Relaxed structures: Im-3m Li(100) on Im-3m Nb(100)

9 cells of Li(100) on 10 of Nb(100), with [010] along [03-1]; the film is strained by +0.0% and +0.0% in the plane and +0.2% along its normal. The learned potential PET-MAD placed the film on the substrate, for up to three pairs of terminations. DFT then relaxed up to 6 Å on each side of the interface, with the rest of the substrate held and the rest of the film rigid, and the same atoms of each slab alone.

The interface (Li63Nb70), relaxed in r2SCAN+rVV10:
133
Lattice="3.2942 9.8827 0 -9.8827 3.2942 0 0 0 34.56" pbc="T T F"
Nb -6.592 3.288 6.576
Nb -3.298 3.288 6.576
Nb -0.003 3.288 6.576
Nb -6.592 6.582 6.576
Nb -3.298 6.582 6.576
Nb -0.004 6.582 6.576
Nb -6.592 9.877 6.576
Nb -3.298 9.877 6.576
Nb -0.003 9.877 6.576
Nb 3.291 9.877 6.576
Nb -1.649 1.645 8.041
Nb -8.237 4.939 8.041
Nb -4.943 4.939 8.041
Nb -1.649 4.939 8.041
Nb 1.646 4.939 8.041
Nb -4.943 8.233 8.041
Nb -1.649 8.233 8.041
Nb 1.646 8.233 8.041
Nb -4.943 11.527 8.041
Nb -1.649 11.527 8.041
Nb 0.001 0.001 9.702
Nb -6.588 3.295 9.702
Nb -3.294 3.295 9.702
Nb 0 3.295 9.702
Nb -6.588 6.589 9.702
Nb -3.294 6.589 9.702
Nb 0.001 6.589 9.702
Nb -6.588 9.883 9.702
Nb -3.294 9.883 9.702
Nb 0.001 9.883 9.702
Nb -4.941 1.647 11.365
Nb -1.647 1.647 11.365
Nb -8.236 4.941 11.365
Nb -4.941 4.941 11.365
Nb -1.647 4.941 11.365
Nb 1.647 4.941 11.365
Nb -4.941 8.236 11.365
Nb -1.647 8.236 11.365
Nb 1.647 8.236 11.365
Nb -4.941 11.53 11.365
Nb -6.575 3.279 13.028
Nb -3.283 3.292 13.044
Nb -0.025 3.287 13.007
Nb -6.572 6.531 12.953
Nb -3.258 6.588 13.015
Nb -0.034 6.601 13.026
Nb -6.583 9.931 12.971
Nb -3.274 9.908 13.047
Nb -0.018 9.879 13.017
Nb 3.286 9.868 13.02
Nb -8.194 8.217 14.495
Nb -4.965 8.207 14.513
Nb -8.259 4.96 14.641
Nb -1.637 1.7 14.679
Nb -4.942 4.941 14.656
Nb -1.646 8.209 14.745
Nb 1.679 8.225 14.682
Nb -4.954 11.51 14.725
Nb -1.689 11.506 14.719
Nb -1.629 4.954 14.765
Nb -3.423 3.305 16.122
Nb 0.121 9.963 16.061
Nb -9.832 3.353 16.18
Nb -6.779 3.531 16.213
Nb 0.271 6.45 16.236
Nb -3.564 9.591 16.23
Nb 0.429 3.564 16.312
Nb -3.558 6.675 16.287
Nb -6.636 9.497 16.282
Nb -6.538 6.667 16.423
Li -1.567 1.897 17.84
Li -1.927 11.538 17.828
Li -1.575 4.944 17.851
Li -1.518 8.377 17.88
Li 1.717 8.235 17.959
Li -5.173 11.324 17.98
Li -4.942 4.83 18.081
Li -8.414 4.938 18.183
Li -7.887 8.208 18.587
Li -5.021 8.347 18.719
Li -0.15 10.405 19.415
Li -7.04 2.926 19.543
Li 0.238 6.575 19.504
Li -2.81 6.741 19.487
Li -3.223 3.645 19.669
Li 2.827 9.925 19.722
Li -0.033 3.307 19.789
Li -6.486 5.885 19.824
Li -3.053 9.783 20.738
Li -6.491 10.51 20.815
Li 0.118 8.543 21.448
Li -5.251 3.119 21.521
Li -8.561 4.393 21.538
Li -1.16 5.26 21.535
Li -7.693 7.665 21.536
Li -2.023 1.937 21.562
Li -4.386 6.353 21.6
Li 0.099 3.116 23.097
Li -3.195 4.214 23.097
Li -6.489 5.312 23.097
Li 1.198 6.41 23.097
Li -2.097 7.508 23.097
Li -5.391 8.606 23.097
Li 2.296 9.704 23.097
Li -0.999 10.802 23.097
Li -4.293 11.9 23.097
Li -2.097 2.019 24.785
Li -5.391 3.118 24.785
Li -8.685 4.216 24.785
Li -0.999 5.314 24.785
Li -4.293 6.412 24.785
Li -7.587 7.51 24.785
Li 0.1 8.608 24.785
Li -3.195 9.706 24.785
Li -6.489 10.804 24.785
Li 0.102 3.122 26.465
Li -3.192 4.22 26.465
Li -6.487 5.318 26.465
Li 1.2 6.416 26.465
Li -2.094 7.514 26.465
Li -5.389 8.612 26.465
Li 2.298 9.71 26.465
Li -0.996 10.808 26.465
Li -4.29 11.906 26.465
Li -2.094 2.023 28.318
Li -5.388 3.121 28.318
Li -8.683 4.219 28.318
Li -0.996 5.317 28.318
Li -4.29 6.415 28.318
Li -7.585 7.513 28.318
Li 0.102 8.611 28.318
Li -3.192 9.709 28.318
Li -6.487 10.807 28.318

The strained slab of Im-3m Li(100) alone (Li63), relaxed in r2SCAN+rVV10:
63
Lattice="3.2942 9.8827 0 -9.8827 3.2942 0 0 0 24" pbc="T T F"
Li -2.086 1.995 6.713
Li -5.38 3.093 6.713
Li -8.675 4.191 6.713
Li -0.988 5.289 6.713
Li -4.282 6.387 6.713
Li -7.577 7.485 6.713
Li 0.11 8.584 6.713
Li -3.184 9.681 6.713
Li -6.479 10.78 6.713
Li 0.109 3.092 8.587
Li -3.185 4.19 8.587
Li -6.479 5.288 8.587
Li 1.208 6.386 8.587
Li -2.087 7.484 8.587
Li -5.381 8.582 8.587
Li 2.306 9.68 8.587
Li -0.989 10.778 8.587
Li -4.283 11.876 8.587
Li -2.087 1.992 10.344
Li -5.381 3.09 10.344
Li -8.676 4.188 10.344
Li -0.989 5.286 10.344
Li -4.283 6.384 10.344
Li -7.578 7.482 10.344
Li 0.109 8.581 10.344
Li -3.185 9.679 10.344
Li -6.48 10.777 10.344
Li 0.108 3.088 12.001
Li -3.186 4.186 12.001
Li -6.48 5.285 12.001
Li 1.207 6.383 12.001
Li -2.088 7.481 12.001
Li -5.382 8.579 12.001
Li 2.305 9.677 12.001
Li -0.99 10.775 12.001
Li -4.284 11.873 12.001
Li -2.088 1.992 13.689
Li -5.382 3.09 13.689
Li -8.676 4.188 13.689
Li -0.99 5.286 13.689
Li -4.284 6.384 13.689
Li -7.578 7.482 13.689
Li 0.108 8.581 13.689
Li -3.186 9.679 13.689
Li -6.48 10.777 13.689
Li 0.111 3.094 15.369
Li -3.183 4.192 15.369
Li -6.478 5.29 15.369
Li 1.209 6.389 15.369
Li -2.086 7.487 15.369
Li -5.38 8.585 15.369
Li 2.307 9.683 15.369
Li -0.987 10.781 15.369
Li -4.282 11.879 15.369
Li -2.085 1.996 17.222
Li -5.38 3.094 17.222
Li -8.674 4.192 17.222
Li -0.987 5.29 17.222
Li -4.282 6.388 17.222
Li -7.576 7.486 17.222
Li 0.111 8.584 17.222
Li -3.183 9.682 17.222
Li -6.478 10.78 17.222
